Relaxed structures: I41/amd YSi2(001) on P42/nmc ZrO2(001)

4 cells of YSi2(001) on 5 of ZrO2(001), with [010] along [120]; the film is strained by +1.7% and +1.7% in the plane and −2.6% along its normal. The learned potential PET-MAD placed the film on the substrate, for up to three pairs of terminations. DFT then relaxed up to 6 Å on each side of the interface, with the rest of the substrate held and the rest of the film rigid, and the same atoms of each slab alone.

The strained slab of I41/amd YSi2(001) alone (32 Si and 16 Y atoms), relaxed in r2SCAN+rVV10:
48
Lattice="3.5958 7.1917 0 -7.1917 3.5958 0 0 0 25.92" pbc="T T F"
Si 0.827 1.716 6.601
Si -2.769 3.514 6.601
Si 2.625 5.312 6.601
Si -0.971 7.11 6.601
Y -0.071 4.413 7.683
Y -3.667 6.211 7.683
Y 1.727 8.009 7.683
Y -1.869 9.807 7.683
Si 0.829 1.718 8.86
Si -2.767 3.515 8.86
Si 2.627 5.313 8.86
Si -0.969 7.111 8.86
Si -0.971 2.613 10.1
Si -4.566 4.411 10.1
Si 0.827 6.209 10.1
Si -2.768 8.007 10.1
Y 1.727 3.513 11.291
Y -1.869 5.311 11.291
Y 3.525 7.109 11.291
Y -0.071 8.907 11.291
Si -0.967 2.612 12.362
Si -4.563 4.41 12.362
Si 0.831 6.208 12.362
Si -2.765 8.006 12.362
Si -0.074 4.414 13.552
Si -3.67 6.212 13.552
Si 1.724 8.01 13.552
Si -1.872 9.808 13.552
Y 0.827 1.717 14.667
Y -2.768 3.515 14.667
Y 2.625 5.313 14.667
Y -0.971 7.111 14.667
Si -0.073 4.411 15.844
Si -3.669 6.208 15.844
Si 1.725 8.006 15.844
Si -1.871 9.804 15.844
Si 1.731 3.519 17.053
Si -1.865 5.317 17.053
Si 3.529 7.115 17.053
Si -0.067 8.913 17.053
Y -0.969 2.615 18.258
Y -4.565 4.413 18.258
Y 0.829 6.211 18.258
Y -2.767 8.009 18.258
Si 1.732 3.512 19.332
Si -1.864 5.31 19.332
Si 3.53 7.108 19.332
Si -0.066 8.906 19.332
